Relaxed structures from a DFT study of Si on C's site next to interstitial O in SiC (P63mc); 4H polytype

They can include metastable forms, forms that only their symmetry keeps from distorting, and reference structures, such as a clean host or a free molecule. Many lattices were held, and may come from another functional. Learned potentials proposed many of the starting structures, and made any amorphous part.

A supercell with the defect (47 C, 1 O and 49 Si atoms, charge +2), relaxed in r2SCAN:
97
Lattice="9.2337 5.3311 0 -9.2337 5.3311 0 0 5.3311 10.0772" pbc="T T T"
Si -0.019 0.044 0.004
Si -1.597 2.652 0.006
Si -3.075 5.273 0
Si 6.194 5.287 0.025
Si -6.157 5.355 0.005
Si -0.07 5.351 0.008
Si 4.559 8.015 0.028
Si 1.487 8.095 0.004
Si 1.343 2.698 0.105
Si 2.779 5.63 0.246
Si -4.316 7.766 0.197
C -1.544 2.659 1.886
C 1.517 2.672 1.934
C -6.158 5.338 1.884
C -3.072 5.321 1.888
C -0.009 5.334 1.897
C 6.15 5.311 1.884
C -1.532 7.991 1.889
C 1.533 8.014 1.892
C 4.608 7.975 1.89
C -0.01 10.673 1.885
C 3.045 5.373 2.006
C -4.573 7.968 1.998
Si -0.017 1.766 2.55
Si -4.613 4.449 2.509
Si -1.541 4.431 2.53
Si 4.62 4.444 2.544
Si -6.16 7.11 2.524
Si 0.002 7.113 2.531
Si 6.171 7.09 2.505
Si -1.532 9.763 2.528
Si 1.527 9.788 2.515
Si 1.502 4.448 2.585
Si -3.036 7.082 2.585
Si 3.061 7.153 2.585
C -1.531 4.436 4.421
C 1.533 4.448 4.449
C -6.152 7.134 4.39
C 0.007 7.106 4.42
C 3.08 7.122 4.44
C 6.194 7.082 4.368
C -4.615 9.777 4.428
C -1.532 9.762 4.415
C 1.532 9.779 4.394
C 4.623 9.771 4.39
C 0.01 12.431 4.423
C -3.055 7.094 4.453
Si -3.071 5.319 5.036
Si -7.692 8.001 5.042
Si -4.61 7.994 5.034
Si 1.532 8.009 5.025
Si 4.671 7.97 4.956
Si 7.713 7.986 5.023
Si -3.064 10.653 5.034
Si 0.001 10.659 5.039
Si 3.066 10.694 4.957
Si -0.002 5.338 5.055
Si 3.079 5.337 5.052
Si -1.525 7.994 5.053
C 4.715 7.932 6.79
C 3.048 10.721 6.809
C 0.005 5.353 6.941
C -4.619 7.989 6.936
C -1.527 7.995 6.934
C 1.555 8.018 6.93
C -3.063 10.644 6.923
C 6.15 10.648 6.93
C -6.152 10.669 6.941
C 0.003 10.659 6.931
C -1.499 13.315 6.908
C 1.546 13.342 6.924
Si 3.179 8.901 7.19
Si -6.157 8.891 7.55
Si -3.076 8.869 7.546
Si 6.209 8.854 7.491
Si -4.594 11.538 7.527
Si -1.535 11.543 7.546
Si 4.584 11.532 7.484
Si 1.522 11.576 7.532
Si 0.014 14.237 7.548
Si -1.545 6.224 7.553
Si 1.552 6.248 7.559
Si -0.001 8.896 7.566
Si 3.986 9.303 9.184
C -1.575 6.229 9.448
C -3.135 8.815 9.446
C -6.175 8.892 9.45
C 6.252 8.863 9.412
C 4.471 11.272 9.43
C -4.589 11.481 9.438
C -1.573 11.547 9.443
C 1.402 11.693 9.444
C -0.005 14.289 9.445
C 1.559 6.31 9.463
C -0.106 8.9 9.461
O 2.388 9.358 9.827
Si -1.487 13.32 10.074

A supercell with the defect (47 C, 1 O and 49 Si atoms, charge +2), relaxed in HSE06:
97
Lattice="9.2337 5.3311 0 -9.2337 5.3311 0 0 5.3311 10.0772" pbc="T T T"
Si -0.018 0.045 0.003
Si -1.597 2.652 0.006
Si 6.194 5.285 0.025
Si -6.156 5.355 0.004
Si -0.07 5.35 0.007
Si 4.559 8.009 0.026
Si 1.488 8.097 0.003
Si 1.341 2.699 0.106
Si 2.774 5.631 0.25
Si -4.309 7.772 0.195
C -1.543 2.659 1.886
C 1.517 2.672 1.935
C -6.158 5.338 1.884
C -3.073 5.321 1.887
C -0.008 5.334 1.896
C 6.151 5.31 1.884
C -1.532 7.991 1.889
C 1.534 8.013 1.892
C 4.608 7.973 1.89
C -0.01 10.672 1.885
C 3.045 5.373 2.009
C -4.571 7.968 1.997
Si -0.017 1.766 2.55
Si -4.613 4.448 2.508
Si -1.541 4.431 2.53
Si 4.621 4.443 2.543
Si -6.159 7.11 2.523
Si 0.002 7.112 2.531
Si 6.171 7.089 2.505
Si -1.532 9.762 2.528
Si 1.527 9.787 2.514
Si 1.501 4.447 2.586
Si -3.035 7.081 2.586
Si 3.062 7.153 2.587
C -1.532 4.435 4.421
C -6.152 7.135 4.389
C 0.007 7.106 4.419
C 3.081 7.123 4.443
C 6.195 7.081 4.368
C -4.615 9.776 4.428
C -1.532 9.761 4.415
C 1.532 9.778 4.394
C 4.622 9.77 4.39
C 0.01 12.431 4.423
C 1.532 4.448 4.451
C -3.055 7.093 4.454
Si -3.072 5.318 5.037
Si -7.692 8 5.042
Si -4.61 7.993 5.034
Si 1.531 8.009 5.025
Si 4.672 7.969 4.955
Si 7.713 7.986 5.024
Si -3.065 10.653 5.034
Si 0.001 10.659 5.039
Si 3.067 10.695 4.955
Si -0.003 5.338 5.056
Si 3.079 5.337 5.053
Si -1.526 7.994 5.053
C 4.716 7.933 6.791
C 3.048 10.723 6.807
C 0.004 5.353 6.941
C -4.619 7.989 6.936
C -1.527 7.995 6.934
C 1.555 8.019 6.93
C -3.064 10.644 6.924
C 6.149 10.648 6.932
C -6.152 10.669 6.942
C 0.003 10.66 6.931
C -1.499 13.315 6.908
C 1.546 13.342 6.924
Si 3.179 8.903 7.183
Si -6.157 8.891 7.55
Si -3.077 8.869 7.546
Si 6.209 8.854 7.493
Si -4.594 11.539 7.529
Si -1.535 11.543 7.546
Si 4.584 11.531 7.485
Si 1.522 11.576 7.532
Si 0.014 14.237 7.548
Si -1.545 6.224 7.553
Si 1.552 6.248 7.559
Si -0.001 8.896 7.565
Si 3.981 9.307 9.182
C -1.575 6.229 9.449
C -3.136 8.813 9.446
C -6.173 8.89 9.45
C 6.257 8.862 9.414
C 4.468 11.271 9.432
C -4.589 11.485 9.439
C -1.574 11.547 9.444
C 1.401 11.694 9.443
C -0.003 14.29 9.445
C 1.559 6.31 9.463
C -0.107 8.9 9.46
O 2.387 9.359 9.829
Si -3.077 10.603 10.076
Si -1.483 13.32 10.073

A supercell with the defect (47 C, 1 O and 49 Si atoms, charge +2), relaxed in PBEsol:
97
Lattice="9.2337 5.3311 0 -9.2337 5.3311 0 0 5.3311 10.0772" pbc="T T T"
Si -0.017 0.048 0.003
Si -1.594 2.656 0.006
Si -6.161 5.347 0.004
Si -3.081 5.266 -0.001
Si 6.199 5.303 0.031
Si -0.072 5.353 0.008
Si 4.556 7.993 0.023
Si 1.479 8.098 0.004
Si 1.358 2.702 0.093
Si 2.775 5.631 0.238
Si -4.317 7.742 0.218
C -1.541 2.661 1.885
C 1.525 2.675 1.927
C -6.159 5.336 1.885
C -3.074 5.321 1.888
C -0.009 5.335 1.897
C 6.151 5.311 1.886
C -1.535 7.992 1.89
C 1.531 8.012 1.891
C 4.608 7.974 1.891
C -0.009 10.673 1.885
C 3.046 5.367 2.003
C -4.573 7.965 2.015
Si -0.013 1.768 2.544
Si -4.614 4.445 2.509
Si -1.541 4.431 2.53
Si 4.618 4.443 2.542
Si -6.162 7.107 2.528
Si 0.002 7.113 2.532
Si 6.172 7.091 2.505
Si -1.531 9.763 2.53
Si 1.527 9.786 2.517
Si 1.502 4.446 2.582
Si -3.033 7.078 2.591
Si 3.06 7.151 2.582
C -1.532 4.435 4.421
C 1.532 4.446 4.449
C -6.152 7.133 4.395
C 0.008 7.106 4.422
C 3.079 7.12 4.441
C 6.198 7.08 4.367
C -4.615 9.776 4.427
C -1.532 9.761 4.416
C 1.532 9.777 4.397
C 4.622 9.769 4.394
C 0.013 12.431 4.42
C -3.052 7.092 4.46
Si -3.072 5.317 5.039
Si -7.692 8 5.044
Si -4.609 7.994 5.034
Si 1.534 8.009 5.031
Si 4.67 7.967 4.951
Si 7.713 7.985 5.022
Si -3.065 10.653 5.035
Si 0.001 10.659 5.039
Si 3.067 10.691 4.962
Si -0.003 5.337 5.055
Si 3.078 5.335 5.051
Si -1.523 7.994 5.056
C 4.715 7.924 6.789
C 3.045 10.72 6.821
C 0.004 5.352 6.94
C -4.618 7.992 6.934
C -1.525 7.995 6.936
C 1.559 8.019 6.939
C -3.064 10.643 6.924
C 6.148 10.649 6.933
C -6.154 10.666 6.941
C 0.001 10.66 6.931
C -1.5 13.314 6.907
C 1.543 13.342 6.925
Si 3.186 8.899 7.195
Si -3.076 8.869 7.547
Si 6.202 8.854 7.486
Si -4.597 11.534 7.527
Si -1.538 11.544 7.546
Si 4.585 11.537 7.49
Si 1.518 11.576 7.536
Si 0.01 14.237 7.549
Si -1.545 6.224 7.552
Si 1.551 6.245 7.559
Si -6.159 8.89 7.55
Si 0.001 8.898 7.568
Si 4.07 9.332 9.18
C -1.571 6.233 9.447
C -3.139 8.81 9.446
C -6.178 8.886 9.449
C 6.227 8.872 9.407
C 4.476 11.305 9.438
C -4.597 11.473 9.434
C -1.583 11.55 9.443
C 1.39 11.699 9.439
C -0.019 14.292 9.445
C 1.559 6.306 9.461
C -0.104 8.904 9.46
O 2.401 9.364 9.769
Si -1.501 13.321 10.076

A supercell with the defect (47 C, 1 O and 49 Si atoms, charge +2), relaxed in RPBE:
97
Lattice="9.2337 5.3311 0 -9.2337 5.3311 0 0 5.3311 10.0772" pbc="T T T"
Si -0.017 0.047 0.003
Si -1.596 2.656 0.006
Si -6.162 5.347 0.004
Si -3.081 5.267 -0.001
Si 6.2 5.304 0.031
Si -0.072 5.353 0.008
Si -1.5 7.989 -0.001
Si 4.556 7.993 0.023
Si 1.481 8.097 0.005
Si 1.354 2.698 0.095
Si 2.778 5.629 0.237
Si -4.317 7.744 0.217
C -1.542 2.661 1.886
C 1.523 2.674 1.929
C -6.159 5.336 1.885
C -3.075 5.321 1.888
C -0.01 5.335 1.898
C 6.151 5.311 1.887
C -1.536 7.992 1.891
C 1.531 8.012 1.892
C 4.608 7.974 1.891
C -0.01 10.672 1.886
C 3.047 5.366 2.004
C -4.575 7.966 2.014
Si -0.015 1.768 2.546
Si -4.615 4.445 2.509
Si -1.542 4.431 2.531
Si 4.618 4.443 2.542
Si -6.163 7.106 2.528
Si 0.002 7.113 2.533
Si 6.171 7.091 2.505
Si -1.531 9.763 2.53
Si 1.527 9.786 2.517
Si 1.501 4.446 2.582
Si -3.034 7.078 2.59
Si 3.06 7.151 2.582
C -1.532 4.436 4.421
C 1.532 4.446 4.449
C -6.153 7.133 4.395
C 0.009 7.107 4.423
C 3.078 7.119 4.44
C 6.197 7.08 4.367
C -4.615 9.777 4.427
C -1.532 9.761 4.416
C 1.532 9.777 4.397
C 4.621 9.769 4.393
C 0.012 12.431 4.421
C -3.053 7.092 4.458
Si -3.072 5.317 5.038
Si -7.693 8 5.043
Si -4.61 7.994 5.034
Si 1.535 8.009 5.032
Si 4.669 7.967 4.95
Si 7.713 7.986 5.022
Si -3.065 10.653 5.035
Si 0 10.659 5.039
Si 3.066 10.691 4.962
Si -0.003 5.338 5.055
Si 3.078 5.335 5.052
Si -1.524 7.994 5.056
C 4.716 7.923 6.788
C 3.044 10.722 6.82
C 0.004 5.353 6.941
C -4.618 7.992 6.934
C -1.525 7.995 6.936
C 1.561 8.02 6.941
C -3.064 10.642 6.924
C 6.148 10.65 6.932
C -6.154 10.666 6.941
C 0.001 10.66 6.931
C -1.5 13.315 6.907
C 1.543 13.343 6.925
Si 3.189 8.902 7.196
Si -3.076 8.869 7.547
Si 6.203 8.855 7.485
Si -4.597 11.534 7.527
Si -1.538 11.544 7.546
Si 4.585 11.536 7.489
Si 1.518 11.576 7.535
Si 0.01 14.237 7.549
Si -1.545 6.224 7.552
Si 1.552 6.246 7.56
Si -6.159 8.89 7.55
Si 0.001 8.898 7.568
Si 4.075 9.331 9.178
C -1.57 6.233 9.446
C -3.139 8.811 9.446
C -6.178 8.887 9.449
C 6.232 8.874 9.407
C 4.48 11.311 9.439
C -4.598 11.474 9.434
C -1.583 11.55 9.443
C 1.392 11.698 9.439
C -0.018 14.291 9.445
C 1.558 6.305 9.462
C -0.106 8.903 9.46
O 2.404 9.357 9.769
